Relaxed structures from a DFT study of these cases:
- bis(ethylcyclopentadienyl)ruthenium adsorbed on a full inhibitor layer of 2,2,6,6-tetramethyl-3,5-heptanedione (enol) (bound by Hthd + OH* → C11H19O2* + H2O; 1.4 per nm²) on amorphous SiO2 with 4.1 OH per nm²
- the reaction O-H* + Ru(EtCp)2 → O-Ru(EtCp)* + EtCpH (Ru(EtCp)2 = bis(ethylcyclopentadienyl)ruthenium) at a full inhibitor layer of 2,2,6,6-tetramethyl-3,5-heptanedione (enol) (bound by Hthd + OH* → C11H19O2* + H2O; 1.4 per nm²) on amorphous SiO2 with 4.1 OH per nm²
- the reaction [C11H19O2]* + Ru(EtCp)2 → EtCp* + [C11H19O2]Ru(EtCp) (Ru(EtCp)2 = bis(ethylcyclopentadienyl)ruthenium) at a full inhibitor layer of 2,2,6,6-tetramethyl-3,5-heptanedione (enol) (bound by Hthd + OH* → C11H19O2* + H2O; 1.4 per nm²) on amorphous SiO2 with 4.1 OH per nm²
- bis(ethylcyclopentadienyl)ruthenium adsorbed on a full inhibitor layer of 2,2,6,6-tetramethyl-3,5-heptanedione (enol) (bound by Hthd + OH* → C11H19O2* + H2O; 1.4 per nm²), less one molecule per cell, on amorphous SiO2 with 4.1 OH per nm²
- the reaction O-H* + Ru(EtCp)2 → O-Ru(EtCp)* + EtCpH (Ru(EtCp)2 = bis(ethylcyclopentadienyl)ruthenium) at a full inhibitor layer of 2,2,6,6-tetramethyl-3,5-heptanedione (enol) (bound by Hthd + OH* → C11H19O2* + H2O; 1.4 per nm²), less one molecule per cell, on amorphous SiO2 with 4.1 OH per nm²
- the reaction [C11H19O2]* + Ru(EtCp)2 → EtCp* + [C11H19O2]Ru(EtCp)* (Ru(EtCp)2 = bis(ethylcyclopentadienyl)ruthenium) at a full inhibitor layer of 2,2,6,6-tetramethyl-3,5-heptanedione (enol) (bound by Hthd + OH* → C11H19O2* + H2O; 1.4 per nm²), less one molecule per cell, on amorphous SiO2 with 4.1 OH per nm²

They can include metastable forms and reference structures, such as a clean host or a free molecule. Learned potentials proposed many of the starting structures, and made any amorphous part.

A slab (C25H48O61RuSi29), relaxed in r2SCAN+rVV10 with the first 34 atoms held:
164
Lattice="12.0481 0 0 -0.1842 12.0409 0 0 0 30" pbc="T T F"
H 6.495 8.504 6
H 1.397 2.37 6.221
H 5.891 4.253 6.189
H 11.44 11.547 6.235
O 0.269 11.591 6.618
O 0.771 2.226 6.933
O 8.161 3.645 7.092
H 10.633 4.226 7.212
Si 6.606 3.958 7.436
Si 6.571 8.685 7.449
Si 0.771 0.764 7.654
O 7.192 10.182 7.744
H 2.94 4.14 7.884
Si 9.444 3.98 8.027
O 5.941 2.668 8.148
O 7.549 7.546 8.092
O 5.076 8.57 8.086
O 2.237 0.405 8.21
O 6.488 5.182 8.481
O 9.145 0.083 8.704
O 11.695 0.874 8.784
O 9.067 5.368 8.81
O 3.884 10.753 8.875
O 9.703 2.679 8.951
Si 7.654 6.183 8.968
Si 7.948 10.878 9.001
Si 3.326 0.06 9.346
Si 10.2 1.178 9.301
Si 4.285 9.267 9.312
O 8.806 9.659 9.647
O 2.968 8.441 9.835
O 6.863 11.426 10.101
O 5.329 9.28 10.562
O 2.308 11.819 10.685
Si 3.002 4.284 9.336
O 3.021 5.883 9.456
O 4.477 1.158 9.662
Si 5.367 2.512 9.665
O 4.368 3.729 9.996
O 1.783 3.603 10.171
O 7.329 6.415 10.541
Si 2.859 7.015 10.563
O 6.557 2.634 10.77
O 10.33 1.062 10.9
Si 9.208 9.488 11.214
O 1.415 6.774 11.268
O 10.695 10.008 11.497
O 11.736 3.194 11.642
O 4.141 7.026 11.572
Si 1.299 3.293 11.692
O 9.015 7.968 11.709
Si 7.101 11.485 11.713
O 9.066 3.141 11.828
Si 4.97 8.398 11.908
Si 10.45 2.266 11.991
Si 7.602 2.449 12
Si 7.671 7.095 11.959
Si 2.027 0.284 12.139
O 7.912 0.868 12.084
O 8.187 10.37 12.092
O 2.002 1.917 12.231
O 0.358 11.787 12.383
O 6.416 7.998 12.487
O 1.701 4.568 12.657
Si 1.201 6.123 12.739
O 5.855 11.296 12.736
Si 11.44 10.581 12.812
O 3.99 9.235 12.876
O 7.956 6.083 13.188
O 2.802 11.619 13.242
O 0.251 9.308 13.341
O 10.689 1.664 13.446
O 11.741 6.134 13.357
O 7.032 2.849 13.462
O 1.986 7.192 13.696
O 10.412 11.19 13.911
Si 3.394 10.282 13.952
H 4.227 5.62 14.279
Si 1.197 8.47 14.357
Si 5.952 11.342 14.384
H 4.026 3.888 14.542
Si 10.212 0.59 14.624
Si 8.261 6.553 14.721
O 9.749 7.219 14.746
O 8.731 1.227 14.846
Si 7.304 1.992 14.838
Si 11.232 6.62 14.834
O 6.2 0.809 14.926
O 2.286 9.534 14.879
O 7.165 10.391 14.88
O 4.572 10.722 14.946
C 4.141 4.848 15.048
H 7.145 8.506 15.007
H 2.37 0.801 15.155
H 1.488 2.33 15.215
O 7.188 7.584 15.32
H 2.046 5.185 15.371
O 0.185 7.768 15.423
H 7.912 10.764 15.389
H 5.075 4.827 15.614
O 11.41 1.101 15.706
O 8.305 5.251 15.706
C 2.084 1.629 15.801
H 4.854 7.435 15.85
H 11.86 4.731 15.909
O 11.12 5.342 15.852
H 7.423 3.85 16.012
H 9.21 5.009 15.964
C 2.965 5.127 15.975
H 3.001 2.127 16.12
O 7.105 2.932 16.12
O 9.377 11.414 16.134
C 0.055 0.422 16.598
C 4.065 7.427 16.587
H 2.819 4.288 16.66
C 3.105 6.381 16.781
C 1.325 1.121 17.032
H 9.777 8.224 17.029
H 7.626 9.452 17.123
C 10.095 10.947 17.063
C 11.456 11.314 17.182
H 0.192 2.961 17.348
H 2.316 11.343 17.284
H 5.007 3.336 17.447
C 3.836 8.44 17.568
H 4.401 9.356 17.669
C 2.242 0.205 17.843
C 0.874 2.312 17.901
H 6.904 5.399 17.881
C 2.282 6.76 17.894
H 0.022 10.825 17.919
H 7.518 11.031 17.922
C 10.039 8.649 17.997
C 7.942 10.027 17.991
H 3.168 0.739 18.063
H 11.126 8.632 18.097
C 9.462 10.068 18.134
H 1.745 2.898 18.201
H 1.457 6.185 18.291
C 2.73 8.031 18.375
C 4.894 3.301 18.533
H 5.586 1.243 18.631
Ru 4.336 6.57 18.566
H 3.85 3.049 18.747
C 6.24 5.538 18.722
H 0.361 1.969 18.802
H 9.61 8.016 18.778
H 1.612 11.956 18.796
H 6.853 2.444 18.861
H 7.515 9.544 18.871
C 5.812 2.21 19.087
C 5.193 4.642 19.121
H 2.315 8.576 19.211
C 9.814 10.64 19.519
C 6.241 6.656 19.612
H 6.91 7.501 19.564
H 9.454 11.666 19.625
H 10.886 10.629 19.716
H 5.705 2.117 20.17
C 4.552 5.225 20.263
H 9.328 10.029 20.283
C 5.193 6.465 20.565
H 3.719 4.792 20.798
H 4.932 7.139 21.368

A slab (C11H30O61Si29), relaxed in r2SCAN+rVV10 with the first 34 atoms held:
131
Lattice="12.0481 0 0 -0.1842 12.0409 0 0 0 27.5" pbc="T T F"
H 6.495 8.504 6
H 1.397 2.37 6.221
H 5.891 4.253 6.189
H 11.44 11.547 6.235
O 0.269 11.591 6.618
O 0.771 2.226 6.933
O 8.161 3.645 7.092
H 10.633 4.226 7.212
Si 6.606 3.958 7.436
Si 6.571 8.685 7.449
Si 0.771 0.764 7.654
O 7.192 10.182 7.743
H 2.94 4.14 7.884
Si 9.444 3.98 8.027
O 5.941 2.668 8.148
O 7.549 7.546 8.092
O 5.076 8.57 8.086
O 2.237 0.405 8.21
O 6.488 5.182 8.481
O 9.145 0.083 8.704
O 11.695 0.874 8.784
O 9.067 5.368 8.81
O 3.884 10.753 8.875
O 9.703 2.679 8.951
Si 7.654 6.183 8.968
Si 7.948 10.878 9
Si 3.326 0.06 9.347
Si 10.2 1.178 9.301
Si 4.285 9.267 9.312
O 8.806 9.659 9.647
O 2.968 8.441 9.835
O 6.863 11.426 10.101
O 5.329 9.28 10.562
O 2.308 11.819 10.685
Si 3.002 4.287 9.333
O 3.033 5.886 9.446
O 4.476 1.157 9.661
Si 5.364 2.511 9.663
O 4.364 3.727 9.995
O 1.779 3.616 10.169
O 7.32 6.424 10.536
Si 2.869 7.013 10.557
O 6.546 2.633 10.772
O 10.314 1.059 10.899
Si 9.205 9.487 11.217
O 1.423 6.769 11.254
O 10.689 10.006 11.517
O 11.723 3.194 11.616
O 4.145 7.026 11.57
Si 1.285 3.291 11.682
O 9.007 7.968 11.711
Si 7.1 11.483 11.714
O 9.046 3.148 11.81
Si 4.965 8.402 11.909
Si 10.43 2.276 11.974
Si 7.586 2.454 12.007
Si 7.661 7.097 11.958
Si 2.016 0.284 12.136
O 7.89 0.872 12.099
O 8.193 10.378 12.097
O 1.993 1.918 12.22
O 0.339 11.804 12.357
O 6.412 8.007 12.492
O 1.669 4.561 12.663
Si 1.182 6.12 12.718
O 5.863 11.26 12.744
Si 11.427 10.608 12.822
O 3.965 9.239 12.861
O 7.939 6.065 13.169
O 11.702 6.161 13.286
O 2.758 11.609 13.27
O 10.661 1.696 13.432
O 0.25 9.344 13.363
O 7.02 2.863 13.467
O 1.957 7.171 13.7
O 10.425 11.243 13.929
Si 3.375 10.269 13.957
Si 1.173 8.457 14.353
Si 5.953 11.32 14.392
Si 10.222 0.65 14.655
Si 8.232 6.493 14.717
O 9.711 7.189 14.745
Si 7.278 2.006 14.847
Si 11.196 6.596 14.779
O 6.205 0.793 14.901
O 8.731 1.289 14.871
O 2.294 9.484 14.898
O 4.566 10.703 14.941
H 2.416 1.284 15.012
O 7.15 10.376 14.956
H 1.35 2.687 15.088
H 7.059 8.398 15.066
O 7.129 7.472 15.348
H 7.954 10.777 15.323
O 0.144 7.74 15.399
H 11.672 4.501 15.455
O 11.477 1.292 15.633
C 2.049 2.079 15.662
O 8.311 5.168 15.663
O 11.149 5.259 15.731
H 2.904 2.698 15.941
H 9.223 4.926 15.89
O 6.998 2.912 16.139
H 7.336 3.825 16.077
O 9.53 11.581 16.145
H 8.929 8.955 16.528
C 0.143 0.741 16.579
C 1.406 1.502 16.928
C 10.255 11.208 17.122
H 2.487 11.772 17.062
H 10.48 8.488 17.233
C 11.57 11.68 17.28
H 0.221 3.29 17.379
C 9.493 8.896 17.456
C 2.425 0.618 17.649
H 7.569 10.848 17.58
H 3.346 1.186 17.795
C 0.968 2.654 17.856
H 1.838 3.269 18.097
H 8.97 8.208 18.124
C 9.608 10.272 18.128
H 0.143 11.283 18.063
C 8.207 10.809 18.461
H 2.075 0.302 18.634
H 0.545 2.27 18.786
H 8.259 11.811 18.892
H 11.394 9.682 19.24
H 7.739 10.144 19.189
C 10.42 10.143 19.416
H 10.571 11.11 19.9
H 9.878 9.5 20.111

A slab (C11H30O61Si29), relaxed in r2SCAN+rVV10 with the first 34 atoms held:
131
Lattice="12.0481 0 0 -0.1842 12.0409 0 0 0 27.5" pbc="T T F"
H 6.495 8.504 6
H 1.397 2.37 6.221
H 5.891 4.253 6.189
H 11.44 11.547 6.235
O 0.269 11.591 6.618
O 0.771 2.226 6.933
O 8.161 3.645 7.092
H 10.633 4.226 7.212
Si 6.606 3.958 7.436
Si 6.571 8.685 7.449
Si 0.771 0.764 7.654
O 7.192 10.182 7.743
H 2.94 4.14 7.884
Si 9.444 3.98 8.027
O 5.941 2.668 8.148
O 7.549 7.546 8.092
O 5.076 8.57 8.086
O 2.237 0.405 8.21
O 6.488 5.182 8.481
O 9.145 0.083 8.704
O 11.695 0.874 8.784
O 9.067 5.368 8.81
O 3.884 10.753 8.875
O 9.703 2.679 8.951
Si 7.654 6.183 8.968
Si 7.948 10.878 9
Si 3.326 0.06 9.347
Si 10.2 1.178 9.301
Si 4.285 9.267 9.312
O 8.806 9.659 9.647
O 2.968 8.441 9.835
O 6.863 11.426 10.101
O 5.329 9.28 10.562
O 2.308 11.819 10.685
Si 2.993 4.289 9.335
O 3.011 5.887 9.459
O 4.476 1.158 9.661
Si 5.357 2.515 9.659
O 4.361 3.732 9.992
O 1.776 3.603 10.168
O 7.324 6.423 10.537
Si 2.855 7.018 10.57
O 6.544 2.636 10.77
O 10.313 1.056 10.899
Si 9.209 9.488 11.216
O 1.416 6.78 11.282
O 10.694 10.009 11.51
O 11.734 3.18 11.635
O 4.144 7.027 11.571
Si 1.297 3.296 11.692
O 9.011 7.971 11.708
Si 7.101 11.484 11.71
O 9.058 3.149 11.788
Si 4.971 8.397 11.909
Si 10.438 2.271 11.976
Si 7.601 2.459 11.982
Si 7.672 7.092 11.961
Si 2.018 0.288 12.136
O 7.886 0.875 12.111
O 8.195 10.383 12.093
O 2.01 1.921 12.224
O 0.338 11.817 12.362
O 6.418 7.999 12.495
O 1.691 4.567 12.656
O 5.852 11.274 12.727
Si 1.186 6.12 12.752
Si 11.441 10.601 12.816
O 3.986 9.24 12.87
O 7.96 6.057 13.163
O 0.283 9.35 13.343
O 2.766 11.609 13.258
O 10.623 1.676 13.434
O 11.727 6.161 13.352
O 7.059 2.875 13.461
O 1.984 7.179 13.712
O 10.424 11.221 13.922
Si 3.379 10.273 13.953
Si 1.19 8.464 14.354
Si 5.945 11.327 14.37
Si 10.229 0.62 14.652
Si 8.289 6.451 14.718
O 9.736 7.199 14.744
Si 7.308 1.975 14.798
O 6.187 0.817 14.875
O 8.742 1.278 14.933
Si 11.228 6.597 14.86
O 2.306 9.499 14.9
O 7.159 10.405 14.902
O 4.564 10.728 14.94
H 7.048 8.305 15.036
H 2.481 1.12 15.09
H 1.4 2.526 15.067
O 7.164 7.406 15.375
O 0.172 7.781 15.416
H 7.926 10.775 15.37
O 11.458 1.227 15.648
O 8.511 5.132 15.624
C 2.078 1.939 15.685
H 7.838 4.45 15.805
O 11.285 5.349 15.886
H 2.91 2.582 15.979
H 10.413 4.939 16.005
O 7.072 2.955 16.094
O 9.503 11.494 16.15
H 6.166 3.009 16.407
C 0.14 0.636 16.564
C 1.377 1.419 16.946
H 8.033 9.309 16.99
H 10.295 8.311 17.1
C 10.265 11.07 17.071
H 0.234 3.266 17.183
C 11.595 11.53 17.196
H 2.47 11.715 17.236
C 2.354 0.58 17.768
C 0.884 2.622 17.776
C 8.213 9.871 17.905
H 7.641 10.8 17.864
H 3.254 1.169 17.956
H 0.18 11.095 17.951
H 1.747 3.212 18.09
C 10.458 8.796 18.061
C 9.7 10.131 18.126
H 11.533 8.918 18.201
H 1.941 0.299 18.739
H 0.348 2.293 18.669
H 7.831 9.272 18.732
H 10.082 8.138 18.847
C 9.898 10.778 19.509
H 9.407 11.752 19.563
H 10.952 10.912 19.755
H 9.455 10.129 20.266

A slab (C25H48O61RuSi29), relaxed in r2SCAN+rVV10 with the first 34 atoms held:
164
Lattice="12.0481 0 0 -0.1842 12.0409 0 0 0 30" pbc="T T F"
H 6.495 8.504 6
H 1.397 2.37 6.221
H 5.891 4.253 6.189
H 11.44 11.547 6.235
O 0.269 11.591 6.618
O 0.771 2.226 6.933
O 8.161 3.645 7.092
H 10.633 4.226 7.212
Si 6.606 3.958 7.436
Si 6.571 8.685 7.449
Si 0.771 0.764 7.654
O 7.192 10.182 7.744
H 2.94 4.14 7.884
Si 9.444 3.98 8.027
O 5.941 2.668 8.148
O 7.549 7.546 8.092
O 5.076 8.57 8.086
O 2.237 0.405 8.21
O 6.488 5.182 8.481
O 9.145 0.083 8.704
O 11.695 0.874 8.784
O 9.067 5.368 8.81
O 3.884 10.753 8.875
O 9.703 2.679 8.951
Si 7.654 6.183 8.968
Si 7.948 10.878 9.001
Si 3.326 0.06 9.346
Si 10.2 1.178 9.301
Si 4.285 9.267 9.312
O 8.806 9.659 9.647
O 2.968 8.441 9.835
O 6.863 11.426 10.101
O 5.329 9.28 10.562
O 2.308 11.819 10.685
Si 3.018 4.286 9.336
O 3.029 5.883 9.465
O 4.472 1.158 9.66
Si 5.37 2.504 9.658
O 4.386 3.731 10.001
O 1.805 3.588 10.164
O 7.321 6.414 10.536
Si 2.858 7.017 10.57
O 6.58 2.596 10.736
O 10.365 1.089 10.903
Si 9.19 9.482 11.221
O 1.419 6.772 11.28
O 10.663 10.024 11.541
O 11.755 3.244 11.625
O 4.139 7.034 11.581
Si 1.321 3.307 11.689
O 9.02 7.956 11.691
Si 7.098 11.487 11.713
O 9.073 3.156 11.802
Si 4.979 8.398 11.912
Si 10.473 2.317 11.967
Si 7.628 2.421 11.96
Si 7.682 7.082 11.957
Si 2.003 0.281 12.135
O 7.98 0.849 12.057
O 8.14 10.334 12.094
O 1.987 1.915 12.237
O 0.328 11.797 12.394
O 6.419 7.974 12.494
O 1.756 4.571 12.646
O 5.837 11.369 12.726
Si 1.228 6.117 12.759
O 4.019 9.255 12.885
Si 11.396 10.61 12.855
O 7.99 6.056 13.16
O 2.766 11.619 13.246
O 10.717 1.753 13.448
O 7.007 2.813 13.391
O 11.791 6.106 13.403
O 0.208 9.354 13.423
O 2.008 7.215 13.691
H 4.784 3.369 13.842
Si 3.389 10.297 13.949
O 10.344 11.259 13.926
H 5.849 5.781 14.393
Si 1.192 8.471 14.366
Si 5.939 11.368 14.38
Si 10.174 0.691 14.565
C 4.444 4.047 14.608
Si 8.368 6.461 14.706
O 9.818 7.2 14.713
Si 7.26 2.058 14.834
O 7.114 10.364 14.827
O 6.2 0.829 14.945
O 8.709 1.295 14.878
C 5.032 5.322 14.92
Si 11.286 6.572 14.9
O 2.31 9.512 14.885
O 4.545 10.775 14.948
H 7.212 8.398 14.969
H 1.675 1.062 15.256
O 7.296 7.5 15.334
H 2.674 3.002 15.443
H 7.84 10.671 15.426
C 3.343 3.843 15.464
O 0.243 7.743 15.463
O 8.537 5.15 15.612
H 7.882 4.374 15.722
H 4.495 7.992 15.728
O 11.223 1.001 15.811
O 7.054 3.146 15.968
H 10.409 4.957 16.045
O 11.297 5.346 15.954
C 4.29 5.914 15.972
C 1.993 0.7 16.235
O 9.081 11.223 16.245
H 1.919 11.657 16.18
C 3.263 4.979 16.329
H 0.437 3.011 16.442
H 2.972 1.126 16.465
C 4.485 7.279 16.558
Ru 5.172 3.958 16.682
C 11.707 0.447 16.911
H 5.483 7.35 16.994
H 2.512 5.14 17.088
H 2.416 7.642 17.129
H 9.526 8.241 17.064
H 7.301 9.371 17.078
C 0.971 1.074 17.322
C 9.652 10.93 17.312
C 0.759 2.593 17.394
C 3.417 7.692 17.562
C 10.924 11.495 17.626
H 1.695 3.073 17.679
H 9.202 3.725 17.679
H 7.429 2.213 17.948
H 7.76 5.796 17.939
H 3.588 8.72 17.884
H 4.892 1.319 17.979
C 7.51 9.832 18.041
H 0.006 2.844 18.145
C 9.692 8.595 18.082
H 7.015 10.806 18.073
C 5.259 2.316 18.182
H 10.769 8.647 18.258
C 9.011 9.959 18.302
H 3.423 7.057 18.451
H 11.423 11.166 18.52
C 6.672 2.615 18.618
C 4.431 3.393 18.588
C 6.614 4.13 18.6
C 9.145 4.291 18.61
H 9.977 4.997 18.625
H 1.5 11.536 18.649
C 1.483 0.568 18.668
C 7.813 5.025 18.714
H 3.365 3.378 18.75
C 5.291 4.528 18.806
H 9.264 7.865 18.774
H 7.067 9.198 18.813
H 2.424 1.071 18.9
H 4.963 5.525 19.066
H 9.277 3.591 19.438
H 0.78 0.782 19.477
H 6.885 2.246 19.636
H 7.762 5.557 19.674
C 9.227 10.423 19.749
H 8.842 11.434 19.904
H 10.276 10.406 20.046
H 8.688 9.75 20.419

A slab (C18H38O61RuSi29), relaxed in r2SCAN+rVV10 with the first 34 atoms held:
147
Lattice="12.0481 0 0 -0.1842 12.0409 0 0 0 30" pbc="T T F"
H 6.495 8.504 6
H 1.397 2.37 6.221
H 5.891 4.253 6.189
H 11.44 11.547 6.235
O 0.269 11.591 6.618
O 0.771 2.226 6.933
O 8.161 3.645 7.092
H 10.633 4.226 7.212
Si 6.606 3.958 7.436
Si 6.571 8.685 7.449
Si 0.771 0.764 7.654
O 7.192 10.182 7.744
H 2.94 4.14 7.884
Si 9.444 3.98 8.027
O 5.941 2.668 8.148
O 7.549 7.546 8.092
O 5.076 8.57 8.086
O 2.237 0.405 8.21
O 6.488 5.182 8.481
O 9.145 0.083 8.704
O 11.695 0.874 8.784
O 9.067 5.368 8.81
O 3.884 10.753 8.875
O 9.703 2.679 8.951
Si 7.654 6.183 8.968
Si 7.948 10.878 9.001
Si 3.326 0.06 9.346
Si 10.2 1.178 9.301
Si 4.285 9.267 9.312
O 8.806 9.659 9.647
O 2.968 8.441 9.835
O 6.863 11.426 10.101
O 5.329 9.28 10.562
O 2.308 11.819 10.685
Si 3.004 4.28 9.335
O 3.014 5.878 9.464
O 4.474 1.158 9.659
Si 5.365 2.507 9.659
O 4.373 3.729 10.002
O 1.785 3.577 10.15
O 7.333 6.405 10.546
Si 2.848 7.017 10.564
O 6.568 2.608 10.747
O 10.338 1.062 10.901
Si 9.195 9.487 11.222
O 1.401 6.788 11.262
O 10.666 10.033 11.543
O 11.739 3.192 11.631
O 4.135 7.028 11.569
Si 1.298 3.296 11.676
O 9.019 7.962 11.701
Si 7.096 11.486 11.711
O 9.071 3.144 11.793
Si 4.974 8.393 11.905
Si 10.452 2.273 11.986
Si 7.62 2.432 11.968
Si 7.682 7.084 11.967
Si 2.012 0.284 12.137
O 7.945 0.855 12.085
O 8.147 10.343 12.093
O 2.003 1.921 12.228
O 0.336 11.812 12.393
O 6.413 7.976 12.489
O 1.707 4.581 12.612
Si 1.199 6.132 12.739
O 5.833 11.342 12.719
O 4.012 9.242 12.878
Si 11.404 10.624 12.855
H 5.304 4.756 13.097
O 7.971 6.081 13.202
O 2.786 11.614 13.238
O 7.022 2.856 13.403
O 11.766 6.132 13.39
O 0.228 9.367 13.402
O 10.661 1.699 13.457
O 1.992 7.224 13.666
Si 3.404 10.29 13.946
O 10.374 11.252 13.948
C 4.687 4.877 13.974
H 3.525 2.957 14.059
Si 1.197 8.484 14.354
Si 5.949 11.384 14.367
C 3.751 3.92 14.489
Si 10.168 0.663 14.655
Si 8.349 6.529 14.736
O 9.815 7.232 14.722
Si 7.261 2.081 14.832
H 5.333 6.858 14.801
O 7.173 10.438 14.833
O 6.201 0.851 14.909
O 8.72 1.378 14.933
C 4.687 5.996 14.866
Si 11.282 6.595 14.894
O 2.32 9.518 14.885
O 4.574 10.758 14.938
H 7.273 8.512 14.997
H 1.635 1.869 15.159
O 7.306 7.605 15.349
H 7.897 10.804 15.384
H 2.344 0.291 15.534
O 0.245 7.763 15.452
C 3.163 4.484 15.671
O 8.527 5.251 15.703
O 11.359 1.13 15.757
H 7.91 4.485 15.779
C 2.113 1.275 15.939
Ru 5.273 4.23 15.859
O 11.308 5.365 15.942
C 3.74 5.761 15.91
O 6.952 3.144 15.999
H 10.422 4.989 16.076
H 3.058 1.746 16.22
O 9.263 11.452 16.151
H 2.435 4.002 16.302
H 2.873 7.539 16.645
C 11.969 0.481 16.728
H 9.661 8.314 16.937
H 0.379 3.155 16.985
C 3.452 6.694 17.039
H 7.474 9.516 17.047
C 9.926 11.011 17.132
C 1.209 1.136 17.168
C 11.262 11.419 17.344
H 4.397 7.124 17.385
C 0.84 2.517 17.739
H 1.708 5.706 17.864
C 9.876 8.681 17.94
H 2.012 11.366 17.872
C 7.757 10.023 17.965
H 7.313 11.02 17.968
H 1.743 3.004 18.112
H 10.958 8.676 18.083
C 9.272 10.082 18.146
H 11.822 10.964 18.141
C 1.945 0.325 18.232
C 2.691 6.054 18.191
H 2.88 0.833 18.474
H 0.146 2.417 18.578
H 3.24 5.201 18.596
H 9.429 7.992 18.661
H 7.327 9.456 18.792
H 2.537 6.77 18.998
H 1.368 0.239 19.155
C 9.577 10.574 19.572
H 9.22 11.595 19.722
H 10.64 10.544 19.81
H 9.061 9.925 20.282
